Relaxed structures: R-3m SnSb2Te4(0001) on P63/mmc MoSe2(0001)

4 cells of SnSb2Te4(0001) on 7 of MoSe2(0001), with [11-20] along [5-4-10]; the film is strained by +1.1% and +1.1% in the plane and −1.3% along its normal. The learned potential PET-MAD placed the film on the substrate, for up to three pairs of terminations. DFT then relaxed up to 6 Å on each side of the interface, with the rest of the substrate held and the rest of the film rigid, and the same atoms of each slab alone.

The interface (28 Mo, 16 Sb, 56 Se, 8 Sn and 32 Te atoms), relaxed in r2SCAN+rVV10:
140
Lattice="-1.655 8.5995 0 -6.6199 -5.733 0 0 0 64.8" pbc="T T F"
Se -6.615 -1.911 6.703
Se -3.305 -1.911 6.703
Se -4.96 0.955 6.703
Se -1.65 0.955 6.703
Se -6.615 3.822 6.703
Se -3.305 3.822 6.703
Se -1.65 6.688 6.703
Mo -6.617 -3.823 8.358
Mo -4.962 -0.956 8.358
Mo -1.652 -0.956 8.358
Mo -6.617 1.91 8.358
Mo -3.307 1.91 8.358
Mo -4.962 4.777 8.358
Mo -1.652 4.777 8.358
Se -6.617 -1.912 10.007
Se -3.307 -1.912 10.007
Se -4.962 0.954 10.007
Se -1.653 0.954 10.007
Se -6.617 3.821 10.007
Se -3.308 3.821 10.007
Se -1.653 6.687 10.007
Se -6.62 -3.822 13.292
Se -4.965 -0.955 13.292
Se -1.655 -0.956 13.292
Se -6.62 1.911 13.292
Se -3.31 1.911 13.292
Se -4.965 4.777 13.292
Se -1.655 4.777 13.292
Mo -6.62 -1.911 14.951
Mo -3.31 -1.911 14.951
Mo -4.965 0.956 14.951
Mo -1.655 0.955 14.951
Mo -6.62 3.822 14.951
Mo -3.31 3.822 14.951
Mo -1.655 6.689 14.951
Se -6.62 -3.822 16.61
Se -4.965 -0.955 16.61
Se -1.655 -0.956 16.61
Se -6.62 1.911 16.61
Se -3.31 1.911 16.61
Se -4.965 4.777 16.61
Se -1.655 4.777 16.61
Se -6.62 -1.911 19.855
Se -3.31 -1.911 19.855
Se -4.965 0.956 19.855
Se -1.655 0.955 19.855
Se -6.62 3.822 19.855
Se -3.31 3.822 19.855
Se -1.655 6.689 19.855
Mo -6.62 -3.822 21.514
Mo -4.965 -0.955 21.514
Mo -1.655 -0.956 21.514
Mo -6.62 1.911 21.514
Mo -3.31 1.911 21.514
Mo -4.965 4.777 21.514
Mo -1.655 4.777 21.514
Se -6.62 -1.911 23.173
Se -3.31 -1.911 23.173
Se -4.965 0.956 23.173
Se -1.655 0.955 23.173
Se -6.62 3.822 23.173
Se -3.31 3.822 23.173
Se -1.655 6.689 23.173
Se -6.62 -3.828 26.426
Se -4.961 -0.955 26.417
Se -1.657 -0.953 26.427
Se -6.624 1.913 26.419
Se -3.305 1.913 26.426
Se -4.965 4.777 26.429
Se -1.657 4.773 26.419
Mo -6.617 -1.913 28.073
Mo -3.31 -1.911 28.084
Mo -4.966 0.957 28.073
Mo -1.655 0.954 28.09
Mo -6.62 3.819 28.085
Mo -3.309 3.82 28.084
Mo -1.657 6.684 28.076
Se -6.615 -3.819 29.743
Se -1.654 -0.96 29.746
Se -4.966 -0.946 29.723
Se -6.628 1.903 29.729
Se -3.315 1.911 29.743
Se -4.965 4.778 29.747
Se -1.645 4.771 29.728
Te -4.931 -1.783 33.278
Te -1.622 1.115 33.259
Te -5.731 2.553 33.267
Te -2.466 5.439 33.267
Sb -5.775 -4.189 34.915
Sb -2.458 -1.328 34.922
Sb -6.605 0.105 34.909
Sb -3.295 2.969 34.914
Te -4.108 0.645 36.858
Te -0.782 3.499 36.858
Te -4.931 4.933 36.862
Te -1.623 7.789 36.861
Sn -4.939 -1.78 38.741
Sn -1.629 1.087 38.741
Sn -5.766 2.52 38.741
Sn -2.456 5.387 38.741
Te -5.765 -4.168 40.599
Te -2.456 -1.302 40.599
Te -6.593 0.131 40.599
Te -3.283 2.998 40.599
Sb -4.109 0.609 42.552
Sb -0.799 3.476 42.552
Sb -4.937 4.909 42.552
Sb -1.627 7.775 42.552
Te -4.937 -1.78 44.186
Te -1.627 1.087 44.186
Te -5.765 2.52 44.186
Te -2.455 5.386 44.186
Te -5.765 -4.169 47.216
Te -2.455 -1.302 47.216
Te -6.592 0.131 47.216
Te -3.282 2.998 47.216
Sb -4.112 0.611 48.85
Sb -0.802 3.477 48.85
Sb -4.939 4.911 48.85
Sb -1.629 7.777 48.85
Te -4.938 -1.78 50.805
Te -1.628 1.087 50.805
Te -5.766 2.52 50.805
Te -2.456 5.387 50.805
Sn -5.766 -4.168 52.664
Sn -2.456 -1.302 52.664
Sn -6.594 0.131 52.664
Sn -3.284 2.998 52.664
Te -4.112 0.611 54.513
Te -0.802 3.478 54.513
Te -4.94 4.911 54.513
Te -1.63 7.777 54.513
Sb -4.933 -1.774 56.478
Sb -1.623 1.092 56.478
Sb -5.76 2.526 56.478
Sb -2.45 5.392 56.478
Te -5.763 -4.166 58.12
Te -2.454 -1.3 58.12
Te -6.591 0.133 58.12
Te -3.281 3 58.12

The strained slab of R-3m SnSb2Te4(0001) alone (16 Sb, 8 Sn and 32 Te atoms), relaxed in r2SCAN+rVV10:
56
Lattice="-1.655 8.5995 0 -6.6199 -5.733 0 0 0 38.4" pbc="T T F"
Te -4.928 -1.749 6.771
Te -1.618 1.118 6.77
Te -5.755 2.55 6.772
Te -2.445 5.417 6.771
Sb -5.775 -4.192 8.413
Sb -2.463 -1.325 8.413
Sb -6.602 0.108 8.414
Sb -3.291 2.975 8.413
Te -4.099 0.64 10.36
Te -0.789 3.506 10.361
Te -4.926 4.94 10.36
Te -1.617 7.806 10.36
Sn -4.935 -1.773 12.236
Sn -1.625 1.094 12.236
Sn -5.762 2.527 12.236
Sn -2.452 5.393 12.236
Te -5.761 -4.162 14.093
Te -2.452 -1.295 14.093
Te -6.589 0.138 14.093
Te -3.279 3.005 14.093
Sb -4.105 0.616 16.046
Sb -0.795 3.482 16.046
Sb -4.933 4.916 16.046
Sb -1.623 7.782 16.046
Te -4.933 -1.773 17.68
Te -1.623 1.093 17.68
Te -5.761 2.526 17.68
Te -2.451 5.393 17.68
Te -5.761 -4.162 20.71
Te -2.451 -1.295 20.71
Te -6.588 0.138 20.71
Te -3.278 3.004 20.71
Sb -4.108 0.618 22.345
Sb -0.798 3.484 22.345
Sb -4.936 4.917 22.345
Sb -1.625 7.784 22.345
Te -4.934 -1.773 24.3
Te -1.624 1.094 24.3
Te -5.762 2.527 24.3
Te -2.452 5.393 24.3
Sn -5.762 -4.162 26.158
Sn -2.452 -1.295 26.158
Sn -6.59 0.138 26.158
Sn -3.28 3.005 26.158
Te -4.108 0.618 28.008
Te -0.798 3.484 28.008
Te -4.936 4.918 28.008
Te -1.626 7.784 28.008
Sb -4.929 -1.767 29.973
Sb -1.619 1.099 29.973
Sb -5.756 2.532 29.973
Sb -2.446 5.399 29.973
Te -5.759 -4.16 31.615
Te -2.45 -1.293 31.615
Te -6.587 0.14 31.615
Te -3.277 3.007 31.615
